Relaxed structures from a DFT study of Ag at the Σ19 (116)[1-10] symmetric tilt grain boundary in bcc Mo

They can include metastable forms and reference structures, such as a clean host or a free molecule. Learned potentials proposed many of the starting structures, and made any amorphous part.

A slab (AgMo107), relaxed in r2SCAN with the first 14 atoms held:
108
Lattice="4.4559 6.867 0 -4.4559 6.867 0 0 0 39.98" pbc="T T F"
Mo -1.113 6.954 18.646
Mo 3.343 6.954 18.646
Mo 1.115 4.88 19.193
Mo 1.115 11.747 19.193
Mo -1.113 2.616 19.312
Mo -1.113 9.483 19.312
Mo 1.115 2.745 20.704
Mo -1.113 4.949 20.741
Mo 1.115 9.612 20.704
Mo -1.113 11.816 20.741
Mo -3.341 7.062 21.288
Mo 1.115 7.062 21.288
Mo -1.113 2.389 22.086
Mo -1.113 9.256 22.086
Mo -1.113 4.17 6.5
Mo -1.113 11.037 6.5
Mo 1.115 1.926 6.999
Mo 1.115 8.793 6.999
Mo -1.113 6.516 7.423
Mo 3.343 6.516 7.423
Mo 1.115 4.426 7.795
Mo 1.115 11.293 7.795
Mo -1.113 2.308 8.275
Mo -1.113 9.174 8.275
Mo -3.341 6.995 8.815
Mo 1.115 6.995 8.815
Mo -1.113 4.836 9.397
Mo -1.113 11.702 9.397
Mo 1.115 2.668 9.897
Mo 1.115 9.535 9.897
Mo -1.113 7.355 10.406
Mo 3.343 7.356 10.406
Mo -3.341 5.184 10.884
Mo 1.115 5.184 10.884
Mo -1.113 3.005 11.396
Mo -1.113 9.872 11.396
Mo -3.341 7.704 11.907
Mo 1.115 7.704 11.907
Mo -1.113 5.544 12.44
Mo 3.343 5.543 12.44
Mo 1.115 3.382 12.954
Mo 1.115 10.249 12.954
Mo -1.113 8.071 13.436
Mo 3.343 8.071 13.436
Mo -3.341 5.913 13.975
Mo 1.115 5.913 13.975
Mo -1.113 3.74 14.47
Mo -1.113 10.607 14.47
Mo -3.341 8.428 14.959
Mo 1.115 8.428 14.959
Mo -1.113 6.263 15.511
Mo 3.343 6.263 15.511
Mo 1.115 4.109 16.023
Mo 1.115 10.976 16.023
Mo -1.113 1.898 16.448
Mo -1.113 8.765 16.449
Mo -3.341 6.626 17.088
Mo 1.115 6.626 17.088
Mo -1.113 4.5 17.547
Mo -1.113 11.367 17.548
Mo 1.115 2.258 17.933
Mo 1.115 9.125 17.933
Mo 1.115 4.637 22.43
Mo 1.115 11.505 22.43
Mo -1.113 6.747 22.877
Mo 3.343 6.748 22.876
Mo 1.115 2.02 23.544
Mo 1.115 8.887 23.544
Mo -1.113 4.236 23.96
Mo -1.113 11.101 23.961
Mo -3.342 6.386 24.459
Mo 1.116 6.386 24.459
Mo -1.113 8.547 25.033
Mo 3.343 8.546 25.037
Mo 1.115 3.865 25.507
Mo 1.115 10.732 25.507
Mo -1.113 6.037 26.006
Mo 3.343 6.037 26.004
Mo -3.34 8.196 26.541
Mo 1.114 8.196 26.541
Mo -1.113 3.502 27.03
Mo -1.113 10.368 27.044
Mo -3.339 5.671 27.54
Mo 1.113 5.671 27.54
Mo -1.113 7.823 28.073
Mo 3.343 7.827 28.082
Mo 1.122 3.128 28.575
Mo 1.108 9.995 28.575
Mo -1.113 5.3 29.086
Mo 3.343 5.304 29.093
Mo -3.341 7.482 29.573
Mo 1.115 7.481 29.573
Mo -1.113 2.802 30.088
Mo -1.113 9.642 30.12
Mo 1.115 4.963 30.584
Mo 1.115 11.83 30.584
Mo -1.113 7.08 31.153
Mo 3.343 7.111 31.167
Mo 1.092 2.439 31.681
Mo 1.138 9.306 31.681
Mo -1.113 11.452 32.14
Mo -1.113 4.545 32.193
Mo -3.332 6.647 32.551
Mo 1.106 6.647 32.551
Mo -1.113 2.089 32.976
Mo 1.164 4.243 33.447
Ag -1.113 8.824 33.364
Mo 1.066 11.11 33.447

A slab (AgMo108), relaxed in r2SCAN with the first 14 atoms held:
109
Lattice="4.4559 6.867 0 -4.4559 6.867 0 0 0 39.98" pbc="T T F"
Mo -1.113 6.954 18.646
Mo 3.343 6.954 18.646
Mo 1.115 4.88 19.193
Mo 1.115 11.747 19.193
Mo -1.113 2.616 19.312
Mo -1.113 9.483 19.312
Mo 1.115 2.745 20.704
Mo -1.113 4.949 20.741
Mo 1.115 9.612 20.704
Mo -1.113 11.816 20.741
Mo -3.341 7.062 21.288
Mo 1.115 7.062 21.288
Mo -1.113 2.389 22.086
Mo -1.113 9.256 22.086
Mo -1.113 4.171 6.501
Mo -1.113 11.038 6.501
Mo 1.115 1.926 7
Mo 1.115 8.793 7
Mo -1.113 6.517 7.425
Mo 3.343 6.517 7.425
Mo 1.115 4.427 7.796
Mo 1.115 11.294 7.796
Mo -1.113 2.308 8.276
Mo -1.113 9.175 8.276
Mo -3.341 6.996 8.816
Mo 1.115 6.996 8.816
Mo -1.113 4.836 9.398
Mo -1.113 11.703 9.398
Mo 1.115 2.669 9.898
Mo 1.115 9.536 9.898
Mo -1.113 7.356 10.407
Mo 3.343 7.356 10.407
Mo -3.341 5.184 10.885
Mo 1.115 5.184 10.885
Mo -1.113 3.006 11.396
Mo -1.113 9.873 11.396
Mo -3.341 7.705 11.908
Mo 1.115 7.705 11.908
Mo -1.113 5.544 12.441
Mo 3.343 5.544 12.441
Mo 1.115 3.383 12.954
Mo 1.115 10.25 12.954
Mo -1.113 8.072 13.437
Mo 3.343 8.072 13.437
Mo -3.341 5.914 13.975
Mo 1.115 5.914 13.975
Mo -1.113 3.741 14.47
Mo -1.113 10.608 14.47
Mo -3.341 8.428 14.959
Mo 1.115 8.428 14.959
Mo -1.113 6.263 15.511
Mo 3.343 6.263 15.511
Mo 1.115 4.11 16.023
Mo 1.115 10.976 16.024
Mo -1.113 1.898 16.448
Mo -1.113 8.765 16.448
Mo -3.341 6.626 17.088
Mo 1.115 6.626 17.088
Mo -1.113 4.5 17.548
Mo -1.113 11.367 17.548
Mo 1.115 2.258 17.934
Mo 1.115 9.125 17.934
Mo 1.115 4.636 22.432
Mo 1.115 11.504 22.431
Mo -1.113 6.748 22.875
Mo 3.343 6.748 22.875
Mo 1.115 2.021 23.544
Mo 1.115 8.889 23.543
Mo -1.113 4.237 23.96
Mo -1.113 11.104 23.96
Mo -3.341 6.386 24.46
Mo 1.115 6.386 24.459
Mo -1.113 8.545 25.033
Mo 3.343 8.545 25.033
Mo 1.115 3.864 25.514
Mo 1.115 10.731 25.509
Mo -1.114 6.036 26.005
Mo 3.343 6.035 26.005
Mo -3.341 8.194 26.546
Mo 1.115 8.194 26.54
Mo -1.115 3.506 27.029
Mo -1.111 10.373 27.029
Mo -3.341 5.671 27.537
Mo 1.115 5.668 27.537
Mo -1.116 7.829 28.076
Mo 3.345 7.829 28.076
Mo 1.115 3.128 28.595
Mo 1.115 9.999 28.576
Mo -1.111 5.307 29.096
Mo 3.341 5.307 29.096
Mo -3.341 7.476 29.587
Mo 1.115 7.477 29.564
Mo -1.104 2.79 30.085
Mo -1.122 9.657 30.085
Mo 1.115 4.961 30.586
Mo 1.115 11.815 30.571
Mo -1.118 7.121 31.169
Mo 3.347 7.121 31.169
Mo 1.115 2.439 31.714
Mo 1.115 9.3 31.672
Mo -1.097 4.551 32.184
Mo -1.129 11.418 32.184
Mo 1.115 6.695 32.544
Mo -3.341 6.588 32.582
Mo -1.185 2.062 32.999
Mo -1.041 8.929 32.999
Mo 1.115 4.306 33.482
Mo 1.115 11.155 33.487
Ag -3.341 8.489 34.666

A slab (AgMo107), relaxed in r2SCAN with the first 14 atoms held:
108
Lattice="4.4559 6.867 0 -4.4559 6.867 0 0 0 39.98" pbc="T T F"
Mo -1.113 6.954 18.646
Mo 3.343 6.954 18.646
Mo 1.115 4.88 19.193
Mo 1.115 11.747 19.193
Mo -1.113 2.616 19.312
Mo -1.113 9.483 19.312
Mo 1.115 2.745 20.704
Mo -1.113 4.949 20.741
Mo 1.115 9.612 20.704
Mo -1.113 11.816 20.741
Mo -3.341 7.062 21.288
Mo 1.115 7.062 21.288
Mo -1.113 2.389 22.086
Mo -1.113 9.256 22.086
Mo -1.113 4.071 6.525
Mo -1.112 10.611 6.484
Mo 1.154 2.052 6.974
Mo 1.077 8.919 6.974
Ag 3.343 6.602 7.106
Mo -1.113 6.5 7.442
Mo 1.154 4.445 7.798
Mo 1.076 11.312 7.798
Mo -1.113 2.349 8.319
Mo -1.113 9.112 8.357
Mo -3.315 7.009 8.854
Mo 1.089 7.009 8.854
Mo -1.113 4.839 9.378
Mo -1.113 11.684 9.354
Mo 1.105 2.668 9.9
Mo 1.125 9.535 9.9
Mo -1.113 7.342 10.423
Mo 3.343 7.341 10.366
Mo -3.347 5.188 10.884
Mo 1.122 5.188 10.884
Mo -1.113 3.013 11.408
Mo -1.113 9.877 11.409
Mo -3.348 7.708 11.923
Mo 1.122 7.708 11.923
Mo -1.113 5.55 12.424
Mo 3.343 5.548 12.432
Mo 1.115 3.39 12.953
Mo 1.115 10.257 12.953
Mo -1.113 8.07 13.442
Mo 3.343 8.072 13.426
Mo -3.346 5.915 13.979
Mo 1.12 5.915 13.979
Mo -1.113 3.739 14.472
Mo -1.113 10.607 14.469
Mo -3.341 8.43 14.966
Mo 1.115 8.43 14.965
Mo -1.113 6.264 15.504
Mo 3.343 6.265 15.51
Mo 1.115 4.11 16.025
Mo 1.115 10.977 16.025
Mo -1.113 1.899 16.446
Mo -1.113 8.767 16.449
Mo -3.341 6.627 17.09
Mo 1.115 6.627 17.09
Mo -1.113 4.501 17.55
Mo -1.113 11.368 17.547
Mo 1.114 2.26 17.935
Mo 1.116 9.127 17.935
Mo 1.115 4.636 22.432
Mo 1.115 11.503 22.432
Mo -1.113 6.748 22.876
Mo 3.343 6.748 22.876
Mo 1.115 2.021 23.544
Mo 1.115 8.888 23.544
Mo -1.113 4.237 23.96
Mo -1.113 11.105 23.96
Mo -3.341 6.387 24.46
Mo 1.115 6.387 24.46
Mo -1.113 8.546 25.034
Mo 3.343 8.546 25.034
Mo 1.115 3.865 25.512
Mo 1.115 10.731 25.512
Mo -1.113 6.036 26.004
Mo 3.343 6.036 26.004
Mo -3.341 8.194 26.546
Mo 1.115 8.194 26.546
Mo -1.113 3.506 27.029
Mo -1.113 10.373 27.029
Mo -3.341 5.668 27.539
Mo 1.115 5.668 27.539
Mo -1.113 7.828 28.077
Mo 3.343 7.827 28.076
Mo 1.115 3.129 28.585
Mo 1.115 9.996 28.585
Mo -1.113 5.307 29.097
Mo 3.343 5.307 29.097
Mo -3.341 7.478 29.575
Mo 1.115 7.478 29.575
Mo -1.113 2.791 30.085
Mo -1.113 9.658 30.085
Mo 1.115 4.958 30.584
Mo 1.115 11.825 30.584
Mo -1.113 7.117 31.167
Mo 3.343 7.117 31.167
Mo 1.115 2.43 31.706
Mo 1.115 9.297 31.706
Mo -1.113 4.549 32.185
Mo -1.113 11.416 32.185
Mo -3.341 6.638 32.557
Mo 1.115 6.638 32.557
Mo -1.113 2.054 32.983
Mo -1.113 8.921 32.983
Mo 1.115 4.293 33.481
Mo 1.115 11.16 33.481
